Relaxed structures: Pm-3n Nb3Sn(111) on P-3m1 TiTe2(0001)

1 cell of Nb3Sn(111) on 4 of TiTe2(0001), with [01-1] along [11-20]; the film is strained by +1.1% and +1.1% in the plane and −1.1% along its normal. The learned potential PET-MAD placed the film on the substrate, for up to three pairs of terminations. DFT then relaxed up to 6 Å on each side of the interface, with the rest of the substrate held and the rest of the film rigid, and the same atoms of each slab alone.

The interface (24 Nb, 8 Sn, 16 Te and 8 Ti atoms), relaxed in r2SCAN+rVV10:
56
Lattice="7.5647 0 0 -3.7823 6.5512 0 0 0 36" pbc="T T F"
Te 1.885 1.087 6.569
Te 5.667 1.087 6.569
Te -0.006 4.363 6.569
Te 3.776 4.363 6.569
Ti 1.88 3.262 8.286
Ti 5.662 3.262 8.286
Ti -0.011 6.538 8.286
Ti 3.771 6.538 8.286
Te -0.008 2.182 9.994
Te 3.775 2.182 9.994
Te -1.899 5.458 9.994
Te 1.884 5.458 9.994
Te 1.885 1.086 12.917
Te 5.717 1.048 13.289
Te 3.726 4.33 13.284
Te -0.003 4.413 13.28
Ti 5.668 3.263 14.753
Ti 0.355 0.051 14.865
Ti 3.536 0.251 14.86
Ti 1.765 2.928 14.861
Te 1.888 5.451 16.077
Te -0.219 2.013 16.713
Te 3.748 2.435 16.713
Te -1.65 5.339 16.72
Nb 4.424 0.182 18.24
Nb 1.396 3.725 18.237
Nb 3.622 5.882 18.241
Sn 1.887 1.08 19.275
Nb 6.558 1.589 19.618
Nb 3.776 3.33 19.616
Nb -0.89 4.866 19.611
Sn 1.886 5.446 20.529
Nb 3.879 1.105 21.229
Nb 0.872 2.793 21.229
Nb -2.871 5.893 21.228
Sn 5.67 3.264 21.954
Nb 6.632 0.582 22.707
Nb 2.867 3.773 22.708
Nb -0.054 5.438 22.711
Sn 1.888 1.081 23.448
Nb 4.717 1.612 24.205
Nb 0.011 3.265 24.203
Nb 4.72 4.913 24.204
Sn 1.889 5.447 24.975
Nb -0.011 1.064 25.773
Nb 2.825 2.733 25.776
Nb -0.929 5.996 25.777
Sn 5.672 3.266 26.318
Nb 4.794 0.615 27.277
Nb 0.84 3.828 27.27
Nb 3.809 5.353 27.275
Sn 1.889 1.082 28.041
Nb -0.947 1.782 28.587
Nb 3.914 3.188 28.584
Nb -1.087 4.829 28.586
Sn 1.88 5.447 29.486

The strained slab of Pm-3n Nb3Sn(111) alone (24 Nb and 8 Sn atoms), relaxed in r2SCAN+rVV10:
32
Lattice="7.5647 0 0 -3.7823 6.5512 0 0 0 25.6" pbc="T T F"
Nb 4.68 0.217 7.243
Nb 1.251 3.922 7.242
Nb 3.536 5.652 7.244
Sn 1.893 1.078 7.719
Nb 6.501 1.513 8.567
Nb 3.745 3.414 8.565
Nb -0.793 4.853 8.565
Sn 1.891 5.443 9.554
Nb 3.818 1.091 9.995
Nb 0.915 2.738 9.99
Nb -2.84 5.95 9.99
Sn 5.673 3.26 10.82
Nb 6.664 0.594 11.594
Nb 2.868 3.732 11.592
Nb -0.081 5.451 11.593
Sn 1.889 1.074 12.301
Nb 4.718 1.605 13.058
Nb 0.011 3.258 13.056
Nb 4.721 4.907 13.057
Sn 1.89 5.44 13.828
Nb -0.011 1.058 14.626
Nb 2.826 2.727 14.628
Nb -0.928 5.989 14.63
Sn 5.673 3.259 15.171
Nb 4.795 0.608 16.13
Nb 0.84 3.821 16.123
Nb 3.81 5.346 16.128
Sn 1.89 1.075 16.893
Nb -0.946 1.775 17.44
Nb 3.915 3.181 17.436
Nb -1.086 4.822 17.439
Sn 1.881 5.44 18.338

The interface (24 Nb, 8 Sn, 16 Te and 8 Ti atoms), relaxed in r2SCAN+rVV10:
56
Lattice="7.5647 0 0 -3.7823 6.5512 0 0 0 38.4" pbc="T T F"
Te 1.885 1.087 7.63
Te 5.667 1.087 7.63
Te -0.006 4.363 7.63
Te 3.776 4.363 7.63
Ti 1.88 3.262 9.347
Ti 5.662 3.262 9.347
Ti -0.011 6.538 9.347
Ti 3.771 6.538 9.347
Te -0.008 2.182 11.055
Te 3.775 2.182 11.055
Te -1.899 5.458 11.055
Te 1.884 5.458 11.055
Te 3.763 4.364 14.153
Te 1.9 1.082 14.312
Te 5.652 1.071 14.321
Te -0.021 4.375 14.319
Ti 1.987 3.326 15.915
Ti 5.543 3.334 15.914
Ti 3.783 6.42 15.917
Ti -0.015 6.544 15.999
Te -0.021 2.181 17.343
Te 3.726 2.189 17.756
Te -1.892 5.407 17.757
Te 1.915 5.481 17.751
Sn 0.004 2.178 20.064
Nb 3.184 2.774 20.564
Nb -2.106 4.631 20.568
Nb 2.712 5.67 20.56
Sn -0.001 6.544 21.285
Nb 0.899 0.406 22.032
Nb 5.58 2.275 22.03
Nb 1.08 3.846 22.032
Sn 3.782 4.358 22.935
Nb 5.707 0.002 23.52
Nb 2.809 1.658 23.521
Nb -0.957 4.867 23.517
Sn -0.003 2.177 24.266
Nb 4.75 2.653 25.047
Nb 1.815 4.38 25.044
Nb -2.788 6.058 25.043
Sn -0.003 6.544 25.791
Nb 6.587 0.489 26.501
Nb 1.944 2.178 26.498
Nb -0.979 3.863 26.498
Sn 3.78 4.36 27.302
Nb 4.689 1.639 28.142
Nb 0.97 4.936 28.141
Nb -1.883 6.508 28.14
Sn -0.001 2.179 28.54
Nb 2.717 2.753 29.598
Nb -1.866 4.241 29.601
Nb 2.922 6.09 29.602
Sn -0.001 6.546 30.504
Nb 0.954 0.788 30.842
Nb 5.881 2.046 30.838
Nb 0.724 3.703 30.84

The strained slab of Pm-3n Nb3Sn(111) alone (24 Nb and 8 Sn atoms), relaxed in r2SCAN+rVV10:
32
Lattice="7.5647 0 0 -3.7823 6.5512 0 0 0 25.6" pbc="T T F"
Sn 0.005 2.159 7.374
Nb 3.049 2.785 8.173
Nb -2.037 4.473 8.179
Nb 2.819 5.776 8.171
Sn 0.009 6.529 8.736
Nb 0.877 0.422 9.512
Nb 5.623 2.275 9.508
Nb 1.083 3.788 9.507
Sn 3.789 4.347 10.458
Nb 5.722 0 10.988
Nb 2.807 1.641 10.981
Nb -0.942 4.844 10.98
Sn 0.006 2.165 11.788
Nb 4.755 2.643 12.547
Nb 1.827 4.366 12.544
Nb -2.783 6.04 12.544
Sn 0.005 6.531 13.283
Nb 6.595 0.475 13.993
Nb 1.952 2.164 13.99
Nb -0.971 3.85 13.99
Sn 3.788 4.347 14.793
Nb 4.697 1.625 15.634
Nb 0.977 4.922 15.633
Nb -1.876 6.495 15.632
Sn 0.007 2.165 16.032
Nb 2.725 2.74 17.09
Nb -1.858 4.228 17.093
Nb 2.93 6.077 17.094
Sn 0.007 6.533 17.996
Nb 0.962 0.775 18.334
Nb 5.889 2.032 18.33
Nb 0.732 3.689 18.332
